Relaxed structures from a DFT study of the aqueous oxidation of the Ge-H bond of Ge(GeH3)3-H (a cluster model of germanium) by H2O2; 3 further explicit waters, one-step oxidation

They can include metastable forms and fragments. Learned potentials proposed many of the starting structures.

The reactants' complex (4 Ge, 18 H and 5 O atoms, singlet), relaxed in B3LYP-D4 in a continuum of water:
27
pbc="F F F"
Ge -1.138 -1.84 0.277
Ge -2.04 -0.417 -1.486
Ge -0.319 0.359 -3.031
Ge -3.237 1.471 -0.511
H -3.05 -1.261 -2.302
O 2.101 1.287 2.916
O 1.458 0.107 3.443
O 2.63 -1.803 1.962
O 0.747 1.531 0.549
O 2.287 -0.561 -0.44
H -0.521 -0.996 1.408
H -2.264 -2.704 0.888
H -0.052 -2.789 -0.272
H -0.945 0.714 -4.398
H 0.394 1.616 -2.493
H 0.746 -0.735 -3.263
H -3.754 2.435 -1.6
H -4.445 0.996 0.325
H -2.298 2.267 0.422
H 1.591 1.456 2.083
H 1.917 -0.63 2.947
H 2.545 -1.41 1.055
H 3.584 -1.877 2.118
H -0.199 1.319 0.597
H 0.793 2.367 0.059
H 1.772 -1.086 -1.072
H 1.694 0.182 -0.183

The products' complex (4 Ge, 18 H and 5 O atoms, singlet), relaxed in B3LYP-D4 in a continuum of water:
27
pbc="F F F"
Ge -1.115 1.513 -0.885
Ge -0.096 -0.669 -1.332
Ge -1.749 -2.435 -1.637
Ge 1.595 -0.536 -3.093
H -1.782 -1.803 1.746
O -0.986 -1.476 2.193
O 0.792 -1.211 0.199
O 1.257 2.252 2.572
O -1.209 1.136 2.944
O 2.634 0.725 0.783
H -1.629 2.121 -2.208
H -0.086 2.481 -0.269
H -2.312 1.386 0.082
H -2.631 -2.126 -2.863
H -2.651 -2.527 -0.388
H -1.062 -3.799 -1.85
H 2.665 0.512 -2.717
H 0.948 -0.118 -4.43
H 2.293 -1.899 -3.285
H -0.306 -1.405 1.468
H 1.481 -0.541 0.439
H 1.682 2.278 3.443
H 0.367 1.842 2.73
H -1.797 1.555 2.297
H -1.174 0.183 2.669
H 2.715 1.248 -0.029
H 2.155 1.313 1.422
